Relaxed structures from a DFT study of these cases:
- an O vacancy with added N near the interface of amorphous HfO2 on amorphous InGa3Zn2O8
- an O vacancy near the interface of amorphous HfO2 on amorphous InGa3Zn2O8

They can include metastable forms and reference structures, such as a clean host or a free molecule. Learned potentials proposed many of the starting structures, and made any amorphous part.

A periodic cell (Ga30Hf40In10NO159Zn20, charge +1), relaxed in HSE06:
260
Lattice="11 0 0 0 11 0 0 0 25.96" pbc="T T T"
Ga 0.88 4.84 0.209
O 0.653 1.321 0.361
Ga 1.839 9.325 0.555
O 4.537 5.731 0.708
O 4.303 10.98 0.662
O 0.628 7.967 0.775
O 3.494 8.448 0.897
Zn 4.773 1.883 1.009
O 10.278 5.819 0.954
In 9.752 2.434 1.097
O 7.694 9.956 1.325
Zn 7.289 0.849 1.715
O 1.848 5.487 1.692
O 7.203 5.855 1.712
Zn 7.098 7.958 1.807
In 9.774 9.829 1.845
O 1.025 10.334 1.919
Ga 1.406 1.276 2.117
Zn 5.742 4.567 2.117
Ga 4.512 9.767 2.096
O 3.155 2.014 2.18
O 6.235 2.607 2.15
Ga 0.526 6.758 2.273
O 9.072 7.792 2.322
O 0.597 3.014 2.375
In 3.478 6.764 2.442
O 9.348 0.862 2.474
Ga 8.914 5.589 2.534
O 8.905 3.708 2.552
Zn 2.647 3.827 2.711
O 5.23 8.072 2.861
O 5.766 0.046 2.986
O 1.725 7.85 3.141
O 4.243 4.92 3.368
O 3.334 10.159 3.456
Zn 7.576 2.839 3.643
O 10.604 5.777 3.551
Zn 4.043 0.994 3.709
Ga 1.503 9.655 3.718
Ga 0.182 4.054 3.873
O 10.293 9.646 3.978
O 1.171 0.742 4.052
O 8.188 6.065 4.277
In 10.084 0.791 4.498
In 9.059 7.96 4.481
Ga 6.746 10.646 4.465
O 1.909 4.271 4.563
Ga 5.446 7.884 4.713
O 7.102 8.883 4.663
O 8.009 0.979 4.925
O 3.478 6.911 4.871
O 10.262 2.951 5.016
O 6.595 3.588 5.072
Ga 3.463 5.072 5.159
O 3.676 1.966 5.265
Ga 7.213 5.21 5.529
O 1.614 9.313 5.573
O 5.895 6.449 5.719
O 5.861 0.223 5.968
In 1.9 1.247 6.002
Zn 5.051 2.925 6.148
Ga 2.767 8.044 6.107
O 4.577 8.695 6.344
O 9.72 7.906 6.442
O 10.806 0.312 6.523
Zn 0.024 9.303 6.685
Ga 7.412 1.114 6.753
Ga 10.444 3.406 6.78
O 4.071 4.551 6.841
Ga 4.737 10.381 7.12
O 1.032 2.624 7.307
O 10.51 5.149 7.267
O 7.914 5.219 7.259
O 3.026 0.02 7.378
Zn 5.646 7.221 7.427
O 9.062 2.336 7.514
O 6.277 2.334 7.551
Ga 9.092 6.639 7.614
O 2.048 7.443 7.685
O 8.281 10.771 7.762
Ga 9.899 0.659 8.121
Zn 0.906 5.922 8.211
O 7.38 7.662 8.242
In 7.671 3.622 8.614
O 0.425 9.793 8.647
O 5.762 10.432 8.629
Ga 4.195 4.678 8.779
O 4.544 6.654 8.925
Ga 7.423 9.433 8.854
Ga 2.199 10.36 8.89
Zn 1.753 2.655 9.017
Zn 5.419 1.541 9.199
O 3.753 2.9 9.181
O 10.184 6.916 9.19
Ga 2.824 7.421 9.429
O 2.344 5.499 9.539
O 6.018 4.619 9.626
O 3.459 9.194 9.561
O 9.955 1.008 9.928
O 1.958 0.798 9.965
O 7.177 2.035 9.986
Ga 10.723 8.697 10.003
O 8.939 9.32 10.092
In 6.3 6.648 10.229
O 8.818 4.21 10.394
O 6.384 8.838 10.507
O 1.34 7.867 10.62
O 1.079 3.203 10.734
Ga 9.527 5.903 10.657
Ga 4.822 9.905 10.709
O 4.774 0.736 10.837
Ga 8.372 0.974 10.865
Zn 0.49 0.435 11.103
In 3.247 2.061 11.249
O 8.133 6.891 11.198
Ga 1.798 4.896 11.303
Zn 7.123 3.512 11.41
O 10.981 5.405 11.636
O 3.428 4.087 11.703
Ga 7.951 8.813 11.659
O 0.053 9.614 11.871
In 10.253 3.226 12.002
O 5.22 6.554 11.998
O 7.761 10.727 12.064
O 8.347 2.179 12.345
O 4.407 9.37 12.412
Ga 1.125 8.098 12.537
Ga 4.666 4.975 12.635
O 10.834 1.258 12.704
O 2.1 6.348 12.813
O 5.944 3.624 12.91
O 2.609 1.123 12.967
Zn 5.658 8.085 13.191
O 1.046 3.688 13.393
O 10.525 7.455 13.401
O 7.576 8.364 13.395
Zn 10.248 10.481 13.425
O 9.49 4.464 13.625
Zn 3.804 10.697 13.612
Hf 7.348 0.96 13.757
Hf 0.231 5.58 13.82
Hf 1.227 1.894 14.182
O 1.991 8.548 14.178
N 5.347 0.893 14.39
O 4.412 5.21 14.463
Zn 8.861 7.443 14.519
Hf 3.192 6.925 14.718
O 8.74 10.843 14.673
Hf 5.897 3.77 14.981
O 4.931 8.007 14.997
O 7.666 2.522 15.066
O 10.402 2.354 15.246
O 0.403 10.949 15.17
O 1.673 5.694 15.317
O 6.064 10.873 15.266
O 3.195 10.561 15.511
Hf 9.163 3.995 15.608
O 7.168 5.109 15.591
O 10.116 5.864 15.606
O 2.436 2.236 15.755
Hf 9.719 0.753 16.149
Hf 1.589 9.5 16.121
O 7.923 7.776 16.25
Hf 4.456 0.908 16.389
O 4.96 3.022 16.521
Hf 6.115 8.894 16.458
O 2.671 7.668 16.63
O 10.951 8.091 16.714
O 0.131 3.98 17.03
Hf 0.702 6.197 17.015
Hf 1.916 3.062 17.458
O 8.618 4.426 17.518
Hf 7.095 5.878 17.55
O 5.508 7.35 17.602
O 10.173 10.385 17.565
O 6.024 1.111 17.718
O 4.809 9.84 17.712
Hf 9.188 8.528 17.793
O 9.368 1.822 17.864
O 7.497 9.743 17.887
O 2.179 10.059 17.942
O 2.281 4.976 18.031
O 3.469 1.81 18.128
Hf 3.646 8.144 18.442
O 0.905 1.717 18.574
O 6.033 4.663 18.602
Hf 5.363 2.805 18.721
O 8.304 6.923 18.74
Hf 10.04 3.651 18.803
O 10.785 5.777 18.858
O 1.677 7.595 19.076
Hf 6.548 0.009 19.346
Hf 10.174 0.489 19.268
Hf 2.74 0.391 19.453
O 10.144 8.457 19.595
O 3.849 6.485 19.743
O 6.991 2.124 19.835
Hf 1.779 5.698 19.918
O 4.726 0.906 20.092
O 8.802 4.527 20.116
O 3.395 9.453 20.116
O 0.786 3.897 20.193
O 8.467 10.825 20.18
O 0.83 10.797 20.268
O 4.44 3.498 20.429
Hf 9.483 6.454 20.434
O 9.876 2.146 20.477
Hf 0.917 8.777 20.602
O 6.235 9.737 20.995
O 2.429 1.704 21.107
Hf 7.707 3.266 21.328
Hf 4.63 5.362 21.302
O 0.393 6.781 21.304
O 8.139 7.665 21.355
Hf 0.603 2.364 21.52
O 6.619 4.936 21.774
O 2.597 5.539 21.776
Hf 4.438 9.056 21.904
Hf 8.195 9.605 21.858
Hf 4.296 2.019 21.986
O 10.337 9.469 21.994
O 5.324 7.188 22.073
O 2.329 8.409 22.144
O 9.093 5.556 22.382
O 6.283 2.177 22.531
O 4.248 10.976 22.538
O 4.241 3.977 22.923
Hf 7.262 6.637 22.912
O 8.723 2.803 23.011
O 0.486 3.507 23.118
Hf 1.642 6.763 23.116
O 0.473 0.95 23.212
O 7.294 8.657 23.517
O 8.733 10.734 23.538
Hf 10.734 10.17 23.803
Hf 9.645 4.405 23.934
O 3.187 1.716 24.044
O 0.342 8.196 23.985
O 4.321 8.936 24.032
Hf 7.131 2.186 24.441
O 5.84 5.93 24.444
O 3.152 6.359 24.387
O 0.333 5.787 24.53
Hf 3.938 10.873 24.573
O 6.104 0.288 24.69
Hf 1.286 2.196 24.657
O 8.572 6.443 24.655
Hf 4.16 4.466 24.828
O 1.931 10.265 24.951
O 8.04 3.898 25.123
Hf 7.529 9.942 25.166
Hf 4.683 7.445 25.347
O 5.43 2.984 25.415
Hf 10.211 7.352 25.421
O 10.696 3.486 25.536
O 2.341 3.83 25.481
O 9.645 9.396 25.559
Zn 7.228 5.49 25.812
O 8.238 1.258 25.903
O 6.357 8.332 25.956

A periodic cell (Ga30Hf40In10NO159Zn20, charge +1), relaxed in HSE06:
260
Lattice="11 0 0 0 11 0 0 0 25.96" pbc="T T T"
Ga 0.893 4.847 0.197
O 0.659 1.327 0.376
Ga 1.839 9.34 0.561
O 4.542 5.743 0.722
O 4.31 10.98 0.656
O 0.612 7.995 0.78
O 10.291 5.834 0.945
O 3.49 8.46 0.902
Zn 4.773 1.883 0.999
In 9.754 2.439 1.099
O 7.717 9.961 1.316
Zn 7.296 0.85 1.715
O 1.853 5.491 1.685
O 7.204 5.862 1.715
Zn 7.101 7.966 1.8
In 9.785 9.824 1.849
O 1.026 10.342 1.93
Ga 1.409 1.28 2.135
O 6.235 2.608 2.144
Zn 5.738 4.572 2.11
Ga 4.514 9.772 2.099
O 3.159 2.015 2.183
Ga 0.526 6.759 2.265
O 9.067 7.792 2.337
O 0.598 3.015 2.387
In 3.481 6.766 2.448
O 9.35 0.866 2.472
O 8.902 3.716 2.545
Ga 8.914 5.598 2.537
Zn 2.646 3.831 2.711
O 5.231 8.076 2.867
O 5.775 0.044 2.988
O 1.726 7.85 3.136
O 4.244 4.917 3.371
O 10.606 5.778 3.546
O 3.335 10.168 3.457
Zn 7.571 2.85 3.637
Zn 4.052 1.001 3.71
Ga 1.508 9.652 3.726
Ga 0.181 4.057 3.882
O 10.293 9.647 3.986
O 1.17 0.743 4.065
O 8.193 6.056 4.288
In 10.082 0.79 4.504
In 9.058 7.956 4.492
Ga 6.746 10.641 4.474
O 1.91 4.272 4.566
Ga 5.449 7.876 4.722
O 7.102 8.878 4.674
O 8.01 0.972 4.932
O 3.48 6.91 4.873
O 10.252 2.955 5.021
O 6.602 3.576 5.085
Ga 3.467 5.068 5.16
O 3.684 1.965 5.271
Ga 7.218 5.201 5.543
O 1.615 9.301 5.578
O 5.896 6.438 5.726
O 5.863 0.216 5.98
In 1.906 1.252 6.005
Ga 2.769 8.034 6.118
Zn 5.057 2.922 6.163
O 9.735 7.888 6.446
O 4.579 8.686 6.356
O 10.804 0.31 6.539
Zn 0.019 9.301 6.683
Ga 7.415 1.115 6.758
Ga 10.433 3.404 6.787
O 4.072 4.55 6.842
Ga 4.736 10.373 7.129
O 1.03 2.63 7.301
O 10.51 5.14 7.292
O 7.922 5.201 7.271
O 3.022 0.009 7.373
Zn 5.658 7.207 7.44
O 9.061 2.329 7.533
O 6.282 2.325 7.569
Ga 9.091 6.633 7.626
O 2.048 7.426 7.693
O 8.274 10.765 7.766
Ga 9.889 0.648 8.137
Zn 0.908 5.907 8.232
O 7.406 7.659 8.21
In 7.672 3.615 8.645
O 5.754 10.416 8.649
O 0.407 9.773 8.656
Ga 4.197 4.672 8.779
Ga 7.426 9.413 8.843
O 4.547 6.653 8.936
Ga 2.185 10.341 8.875
Zn 1.75 2.653 9.007
Zn 5.419 1.564 9.218
O 3.748 2.89 9.162
O 10.183 6.902 9.215
Ga 2.827 7.407 9.434
O 6.007 4.61 9.603
O 2.356 5.483 9.557
O 3.443 9.183 9.554
O 1.937 0.78 9.943
O 9.929 0.996 9.95
O 7.166 2.054 10.035
Ga 10.706 8.673 10.01
O 8.924 9.331 10.105
In 6.286 6.602 10.264
O 8.823 4.192 10.435
O 6.373 8.783 10.474
O 1.335 7.839 10.63
Ga 9.543 5.884 10.695
Ga 4.841 9.9 10.653
O 4.761 0.729 10.833
O 1.144 3.171 10.761
Ga 8.342 0.954 10.898
Zn 0.478 0.394 11.08
In 3.222 2.053 11.222
O 8.135 6.876 11.191
Ga 1.853 4.874 11.336
Zn 7.193 3.491 11.498
O 0.001 5.331 11.65
Ga 7.915 8.818 11.644
O 3.496 4.058 11.71
O 0.032 9.583 11.874
In 10.289 3.19 12.023
O 5.233 6.467 12.048
O 7.634 10.731 12.066
O 8.394 2.129 12.397
O 4.454 9.374 12.373
Ga 1.096 8.042 12.527
O 10.901 1.238 12.702
Ga 4.733 4.87 12.712
O 2.118 6.283 12.823
O 2.671 1.119 12.964
O 6.047 3.575 13.028
Zn 5.64 8.051 13.159
O 10.498 7.359 13.332
O 1.113 3.651 13.43
O 7.551 8.349 13.362
Zn 10.232 10.487 13.403
Zn 3.971 10.781 13.528
O 9.552 4.393 13.682
Hf 7.272 0.966 13.812
Hf 0.259 5.528 13.85
Hf 1.28 1.845 14.18
O 1.9 8.409 14.201
Zn 8.866 7.422 14.44
O 4.432 5.105 14.534
O 8.735 10.868 14.617
N 5.315 0.932 14.664
Hf 3.204 6.843 14.723
O 4.95 7.896 14.972
O 0.398 10.901 15.132
O 7.733 2.478 15.166
Hf 6.013 3.8 15.154
O 10.5 2.331 15.302
O 3.241 10.304 15.282
O 6.092 10.787 15.285
O 1.703 5.624 15.368
O 7.311 5.15 15.587
O 10.154 5.87 15.638
Hf 9.226 4.005 15.693
O 2.543 2.088 15.781
Hf 1.581 9.464 16.035
Hf 9.698 0.75 16.121
O 8.035 7.962 16.106
Hf 6.178 8.793 16.367
Hf 4.168 0.528 16.571
O 2.698 7.651 16.641
O 0.005 8.102 16.742
O 0.079 3.992 17.044
Hf 0.722 6.213 17.05
O 5.481 3.865 17.06
Hf 1.879 3.051 17.406
O 10.119 10.36 17.535
O 8.522 4.277 17.613
O 5.569 7.218 17.56
O 4.804 9.708 17.625
O 2.354 10.545 17.622
O 5.848 1.122 17.685
Hf 6.908 5.573 17.779
Hf 9.141 8.478 17.766
O 9.377 1.793 17.859
O 7.443 9.677 17.921
O 2.271 4.924 18.049
O 3.483 1.954 18.139
Hf 3.726 8.008 18.425
O 0.879 1.815 18.617
O 8.258 6.82 18.656
Hf 5.335 2.814 18.844
Hf 10.063 3.615 18.849
O 10.786 5.743 18.863
O 1.702 7.574 19.027
Hf 10.145 0.463 19.238
Hf 6.525 10.997 19.298
O 6.114 4.743 19.406
Hf 2.72 0.461 19.468
O 10.133 8.379 19.573
O 3.886 6.439 19.682
O 6.989 2.061 19.819
Hf 1.798 5.662 19.942
O 3.374 9.444 19.995
O 4.689 0.901 20.084
O 0.844 10.701 20.095
O 8.453 10.798 20.137
O 8.852 4.496 20.189
O 0.768 3.918 20.282
Hf 9.475 6.451 20.419
O 9.873 2.1 20.483
O 4.259 3.42 20.479
Hf 0.913 8.73 20.572
O 6.215 9.748 20.952
O 2.36 1.639 21.161
Hf 4.777 5.301 21.197
Hf 7.676 3.249 21.318
O 0.418 6.752 21.284
O 8.113 7.665 21.321
Hf 0.562 2.373 21.561
O 2.691 5.585 21.749
Hf 8.177 9.603 21.826
Hf 4.421 9.034 21.858
O 10.34 9.485 21.944
Hf 4.251 2.006 22.043
O 6.668 4.884 21.978
O 5.347 7.176 22.008
O 2.342 8.408 22.095
O 9.148 5.642 22.413
O 6.264 2.138 22.513
O 4.22 10.942 22.521
O 4.272 3.974 22.923
Hf 7.28 6.654 22.933
O 8.725 2.825 22.982
Hf 1.678 6.75 23.094
O 0.457 0.957 23.232
O 0.492 3.518 23.151
O 7.293 8.675 23.503
O 8.733 10.736 23.503
Hf 10.724 10.162 23.773
Hf 9.65 4.42 23.927
O 0.36 8.197 23.947
O 3.193 1.698 24.035
O 4.327 8.91 23.998
Hf 7.122 2.196 24.43
O 3.149 6.364 24.404
O 0.354 5.793 24.52
O 5.84 5.961 24.464
Hf 3.944 10.841 24.562
O 6.1 0.29 24.674
Hf 1.293 2.194 24.677
O 8.568 6.464 24.685
Hf 4.175 4.485 24.808
O 1.939 10.266 24.951
O 8.046 3.902 25.111
Hf 7.538 9.958 25.155
O 5.435 2.991 25.41
Hf 10.234 7.359 25.397
Hf 4.684 7.455 25.361
O 10.7 3.494 25.542
O 2.357 3.828 25.473
O 9.652 9.4 25.527
Zn 7.234 5.486 25.818
O 8.231 1.26 25.885
O 6.346 8.369 25.957

A periodic cell (Ga30Hf40In10NO159Zn20, net moment 1 μB), relaxed in HSE06:
260
Lattice="11 0 0 0 11 0 0 0 25.96" pbc="T T T"
O 6.244 8.424 0.016
Ga 0.855 4.86 0.159
O 0.638 1.353 0.4
Ga 1.789 9.378 0.561
O 4.497 5.76 0.733
O 4.284 10.996 0.663
O 10.266 5.858 0.926
O 0.454 8.125 0.856
O 3.418 8.469 0.908
Zn 4.765 1.896 0.993
In 9.758 2.446 1.107
O 7.718 9.972 1.288
O 1.812 5.522 1.647
Zn 7.297 0.855 1.691
O 7.171 5.855 1.7
Zn 7.063 7.974 1.772
In 9.782 9.801 1.825
O 1.042 10.385 1.958
O 6.217 2.624 2.139
Zn 5.693 4.583 2.071
Ga 4.489 9.778 2.09
Ga 1.404 1.296 2.15
O 3.151 2.033 2.19
Ga 0.498 6.779 2.252
O 0.588 3.03 2.403
In 3.454 6.768 2.446
O 8.992 7.78 2.353
O 9.346 0.858 2.471
O 8.904 3.737 2.546
Ga 8.882 5.626 2.531
Zn 2.603 3.852 2.693
O 5.204 8.079 2.857
O 5.771 0.051 2.974
O 1.713 7.85 3.135
O 4.213 4.912 3.363
O 10.584 5.799 3.536
O 3.338 10.169 3.478
Zn 7.548 2.885 3.609
Zn 4.046 1.011 3.707
Ga 1.507 9.654 3.729
Ga 0.144 4.074 3.889
O 10.283 9.633 3.972
O 1.163 0.752 4.09
O 8.182 6.043 4.301
In 10.076 0.782 4.501
In 9.03 7.956 4.495
Ga 6.734 10.642 4.461
O 1.879 4.286 4.561
Ga 5.426 7.87 4.709
O 7.076 8.878 4.68
O 8.015 0.946 4.943
O 3.464 6.899 4.876
O 10.233 2.958 5.03
O 6.6 3.561 5.092
Ga 3.448 5.055 5.154
O 3.675 1.957 5.282
Ga 7.21 5.188 5.554
O 1.599 9.291 5.582
O 5.888 6.43 5.713
O 5.853 0.225 5.967
In 1.898 1.241 6.022
Ga 2.75 8.018 6.124
Zn 5.059 2.904 6.167
O 4.561 8.682 6.337
O 9.716 7.891 6.449
O 10.79 0.311 6.558
Zn 0.004 9.307 6.686
Ga 7.425 1.089 6.757
Ga 10.431 3.39 6.798
O 4.061 4.527 6.827
Ga 4.73 10.367 7.108
O 1.033 2.626 7.314
O 10.53 5.136 7.277
O 7.935 5.175 7.274
Zn 5.647 7.221 7.413
O 3.017 10.993 7.385
O 6.304 2.309 7.571
O 9.071 2.32 7.567
Ga 9.11 6.602 7.614
O 2.041 7.412 7.703
O 8.284 10.751 7.781
Ga 9.888 0.642 8.18
O 7.394 7.635 8.219
Zn 0.919 5.88 8.262
O 5.764 10.38 8.608
In 7.672 3.596 8.678
O 0.41 9.777 8.659
Ga 4.195 4.659 8.763
Ga 7.436 9.398 8.846
O 4.534 6.648 8.887
Ga 2.194 10.325 8.897
Zn 1.765 2.644 9.018
Zn 5.45 1.537 9.185
O 3.756 2.867 9.15
O 10.188 6.873 9.207
Ga 2.84 7.377 9.442
O 5.996 4.626 9.552
O 2.361 5.448 9.586
O 3.445 9.164 9.585
O 1.938 0.765 9.965
O 9.89 0.972 10.009
Ga 10.719 8.663 10.001
O 7.16 2.049 10.093
O 8.944 9.295 10.112
In 6.304 6.624 10.193
O 8.851 4.144 10.443
O 6.419 8.814 10.472
O 1.33 7.802 10.598
Ga 9.544 5.848 10.675
Ga 4.862 9.876 10.664
O 4.806 0.696 10.77
O 1.106 3.137 10.753
Ga 8.304 0.931 10.994
Zn 0.461 0.418 11.11
In 3.288 1.983 11.209
O 8.133 6.837 11.162
Ga 1.825 4.795 11.389
Zn 7.238 3.462 11.577
O 3.51 4.005 11.694
O 10.964 5.313 11.692
Ga 7.951 8.782 11.663
O 0.086 9.574 11.848
O 5.075 6.657 11.872
In 10.279 3.138 12.044
O 7.697 10.667 12.179
O 4.533 9.369 12.383
O 8.37 2.084 12.487
Ga 4.694 5.045 12.533
Ga 1.125 8.008 12.488
O 10.97 1.26 12.79
O 2.101 6.3 12.821
O 2.802 0.942 12.93
O 6.2 4.112 12.973
Zn 5.694 8.046 13.186
O 1.25 3.685 13.34
O 10.588 7.383 13.416
O 7.602 8.235 13.357
Zn 10.41 10.393 13.468
Zn 3.444 10.212 13.608
O 9.69 4.197 13.816
Hf 0.257 5.498 13.878
O 2.092 8.606 14.047
Hf 7.434 0.744 14.052
Hf 1.512 1.892 14.109
O 4.291 5.242 14.379
Zn 8.916 7.435 14.527
N 5.741 2.028 14.728
Hf 3.177 6.928 14.712
O 8.961 10.647 14.726
O 4.935 7.913 14.972
Hf 5.787 4.091 15.063
O 0.578 10.856 15.063
O 8.441 2.097 15.337
O 6.156 10.586 15.279
O 1.674 5.666 15.372
O 2.948 2.335 15.527
O 3.315 10.504 15.516
O 7.399 5.069 15.612
O 10.108 5.909 15.632
O 0.288 2.273 15.72
Hf 9.187 4.033 15.83
Hf 9.927 0.845 16.106
Hf 4.566 0.927 16.146
O 7.977 7.882 16.16
Hf 1.571 9.458 16.162
Hf 6.182 8.844 16.428
O 2.71 7.678 16.602
O 0.003 8.098 16.707
O 5.443 4 17.053
O 10.974 4.119 17.11
Hf 0.693 6.193 17.085
Hf 1.806 2.98 17.154
O 10.136 10.374 17.492
O 5.946 1.214 17.604
O 5.503 7.181 17.572
O 8.462 4.263 17.736
Hf 9.147 8.489 17.746
Hf 6.876 5.611 17.826
O 9.52 1.83 17.884
O 3.501 1.898 17.908
O 4.944 9.718 17.896
O 7.499 9.688 17.9
O 2.17 10.095 17.889
O 2.193 4.818 18.013
Hf 3.7 8.073 18.434
O 1.045 1.738 18.529
O 8.264 6.845 18.697
Hf 5.284 2.844 18.796
Hf 10.059 3.645 18.931
O 10.771 5.766 18.934
O 1.676 7.512 18.993
Hf 10.092 0.413 19.242
Hf 6.419 10.943 19.207
Hf 2.689 0.494 19.318
O 6.127 4.742 19.457
O 10.149 8.439 19.549
O 3.846 6.435 19.664
O 6.917 2.092 19.796
Hf 1.789 5.616 19.918
O 4.638 0.929 19.982
O 3.281 9.414 20.085
O 8.373 10.807 20.104
O 0.795 10.781 20.178
O 0.754 3.882 20.319
O 8.883 4.529 20.31
O 9.902 2.066 20.447
O 4.213 3.443 20.441
Hf 9.472 6.515 20.46
Hf 0.978 8.769 20.511
O 6.146 9.757 20.912
O 2.379 1.599 21.121
Hf 4.735 5.333 21.191
Hf 7.56 3.294 21.273
O 0.416 6.796 21.278
O 8.063 7.699 21.33
Hf 0.577 2.273 21.529
O 2.661 5.602 21.746
Hf 8.101 9.645 21.796
Hf 4.384 9.061 21.865
O 10.27 9.476 21.932
Hf 4.216 2.014 22.002
O 6.625 4.934 22.006
O 5.285 7.195 22.008
O 2.291 8.447 22.139
O 6.22 2.163 22.511
O 9.128 5.754 22.522
O 4.249 10.974 22.531
O 8.69 2.815 22.895
O 4.23 3.975 22.904
Hf 7.224 6.71 22.959
O 0.491 3.46 23.122
Hf 1.633 6.781 23.072
O 0.432 0.936 23.237
O 7.129 8.754 23.451
O 8.667 10.757 23.482
Hf 10.659 10.155 23.735
Hf 9.681 4.341 23.82
O 3.17 1.715 24.021
O 0.351 8.221 23.979
O 4.252 8.932 24.015
Hf 7.1 2.237 24.409
O 3.09 6.364 24.411
O 0.294 5.798 24.492
O 5.774 5.987 24.471
Hf 3.931 10.868 24.564
O 6.087 0.336 24.709
Hf 1.277 2.172 24.677
Hf 4.135 4.498 24.781
O 8.408 6.751 24.766
O 8.024 3.999 24.98
O 1.926 10.324 24.973
Hf 7.492 9.945 25.124
O 5.42 3.029 25.41
Hf 10.183 7.369 25.383
Hf 4.61 7.47 25.362
O 10.665 3.499 25.518
O 2.322 3.829 25.462
O 9.6 9.436 25.484
Zn 7.223 5.531 25.791
O 8.22 1.369 25.895
